Relaxed surfaces of HfTi2Ge (Cmcm)

Miller indices refer to the conventional cell with roughly a = 3.8 Å, b = 18.9 Å, c = 3.8 Å. A slab's termination, or an adsorbate's site, needn't be the most stable one. Unless it was free, the lattice is the bulk crystal's, which may come from another functional.

A (010) slab (4 Ge, 4 Hf and 8 Ti atoms), relaxed in PBEsol:
16
Lattice="3.7948 0 0 0 3.7965 0 0 0 31.9934" pbc="T T F"
Hf 0.949 0 7.795
Ge 2.846 1.898 8.082
Ti 2.846 0 10.111
Ti 0.949 1.898 10.132
Ti 2.846 1.898 12.247
Ti 0.949 0 12.369
Ge 0.949 1.898 14.261
Hf 2.846 0 14.969
Hf 0.949 1.898 17.024
Ge 2.846 0 17.732
Ti 2.846 1.898 19.625
Ti 0.949 0 19.747
Ti 2.846 0 21.862
Ti 0.949 1.898 21.883
Ge 0.949 0 23.912
Hf 2.846 1.898 24.199

A (131) slab (10 Ge, 10 Hf and 20 Ti atoms), relaxed in PBEsol:
40
Lattice="5.3679 0 0 1.3401 10.3351 0 0 0 26.236" pbc="T T F"
Ge 2.022 0.54 7.427
Hf 4.708 1.041 8.003
Ti 2.026 8.598 7.984
Ti 4.694 8.605 7.968
Ti 3.306 5.984 8.39
Ti 6.095 6.001 8.379
Hf 2.017 2.932 8.736
Ge 4.701 3.625 8.715
Ge 6.037 9.694 10.035
Hf 2.014 0.047 10.242
Ti 2.011 7.385 10.423
Ti 4.697 7.368 10.372
Ti 0.677 4.907 10.812
Ti 3.36 4.906 10.843
Hf 4.7 1.934 11.061
Ge 2.018 2.584 11.377
Ge 3.36 8.665 12.426
Hf 6.042 9.341 12.743
Ti 2.019 6.333 12.904
Ti 4.7 6.357 12.879
Ti 0.673 3.882 13.332
Ti 3.36 3.858 13.357
Hf 2.018 0.874 13.493
Ge 4.7 1.55 13.81
Ge 6.042 7.632 14.859
Hf 3.36 8.282 15.175
Ti 2.016 5.308 15.424
Ti 4.701 5.309 15.393
Ti 0.681 2.83 15.813
Ti 3.364 2.847 15.864
Hf 6.047 10.168 15.994
Ge 2.023 0.521 16.201
Ge 3.36 6.59 17.521
Hf 6.044 7.284 17.5
Ti 4.754 4.232 17.846
Ti 1.965 4.214 17.857
Hf 3.353 9.175 18.233
Ti 0.667 1.617 18.252
Ti 3.367 1.61 18.268
Ge 6.039 9.675 18.809

A (001) slab (6 Ge, 6 Hf and 12 Ti atoms), relaxed in PBEsol:
24
Lattice="3.7965 0 0 1.8983 9.5187 0 0 0 24.4869" pbc="T T F"
Ti 1.898 8.311 7.428
Ti 1.898 1.183 7.504
Ge 3.797 6.48 7.465
Hf 3.797 3.747 7.718
Ti 3.797 8.503 9.294
Ti 3.797 1.115 9.351
Hf 1.898 5.803 9.386
Ge 1.898 3.026 9.477
Ti 1.898 1.05 11.307
Hf 3.797 3.73 11.341
Ge 3.797 6.518 11.271
Ti 1.898 8.438 11.277
Hf 1.898 5.789 13.146
Ti 3.797 1.081 13.209
Ge 1.898 3.001 13.216
Ti 3.797 8.469 13.179
Ge 3.797 6.493 15.01
Hf 3.797 3.716 15.101
Ti 1.898 8.404 15.136
Ti 1.898 1.016 15.193
Hf 1.898 5.772 16.769
Ge 1.898 3.039 17.022
Ti 3.797 8.336 16.983
Ti 3.797 1.208 17.059

A (111) slab (8 Ge, 8 Hf and 16 Ti atoms), relaxed in PBEsol:
32
Lattice="5.3679 0 0 -1.3426 9.6129 0 0 0 24.6024" pbc="T T F"
Ti 0.587 8.06 7.594
Ti 3.401 8.077 7.573
Ge 4.693 2.563 8.011
Hf 2.004 3.198 8.358
Ge 2.007 5.907 8.423
Hf -0.679 5.251 8.602
Ti 3.349 0.388 8.999
Ti 0.655 0.439 9.066
Ti 3.362 7.716 10.14
Ti 0.675 7.735 10.16
Ge 2.017 2.119 10.764
Hf 4.697 2.865 10.842
Hf 2.016 4.871 11.117
Ge -0.666 5.598 11.251
Ti 0.677 0.007 11.79
Ti 3.364 0.016 11.764
Ti 0.669 7.349 12.838
Ti 3.356 7.358 12.813
Ge 4.698 1.767 13.351
Hf 2.017 2.494 13.486
Hf 4.704 4.5 13.761
Ge 2.016 5.246 13.839
Ti 2.015 9.243 14.443
Ti -0.672 9.261 14.463
Ti 3.378 6.926 15.536
Ti 0.683 6.977 15.603
Hf 4.712 2.114 16
Ge 2.026 1.458 16.18
Hf 2.028 4.167 16.245
Ge -0.66 4.802 16.591
Ti -0.711 8.901 17.029
Ti 2.103 8.918 17.008
